Relaxed crystal structures

SbTe (P-3m1), relaxed in rev-vdW-DF2:
{"group": "P-3m1", "cell": {"a": 4.337, "c": 23.893}, "sites": [["Sb", "2c", 0, 0, 0.1276], ["Sb", "2d", "1/3", "2/3", 0.2925], ["Sb", "2d", "1/3", "2/3", 0.5324], ["Te", "2c", 0, 0, 0.3644], ["Te", "2d", "1/3", "2/3", 0.0562], ["Te", "2d", "1/3", "2/3", 0.7896]]}

TiTe3 (P21/m), relaxed in rev-vdW-DF2:
{"group": "P2_1/m", "cell": {"a": 5.91, "b": 3.716, "c": 9.897, "beta": 97.91}, "sites": [["Ti", "2e", 0.2129, 0.25, 0.3308], ["Te", "2e", 0.0669, 0.25, 0.8288], ["Te", "2e", 0.5877, 0.25, 0.8348], ["Te", "2e", 0.7365, 0.25, 0.4497]]}

TiTe3 (P21/m), relaxed in r2SCAN+rVV10:
{"group": "P2_1/m", "cell": {"a": 5.895, "b": 3.753, "c": 10.012, "beta": 98.51}, "sites": [["Ti", "2e", 0.2151, 0.25, 0.3326], ["Te", "2e", 0.067, 0.25, 0.8235], ["Te", "2e", 0.5941, 0.25, 0.833], ["Te", "2e", 0.7337, 0.25, 0.4526]]}

Nb2Te (P4/nmm), relaxed in rev-vdW-DF2:
{"group": "P4/nmm", "origin": 2, "cell": {"a": 3.474, "c": 10.673}, "sites": [["Nb", "2c", 0.25, 0.25, 0.0703], ["Nb", "2c", 0.25, 0.25, 0.7827], ["Te", "2c", 0.25, 0.25, 0.3559]]}
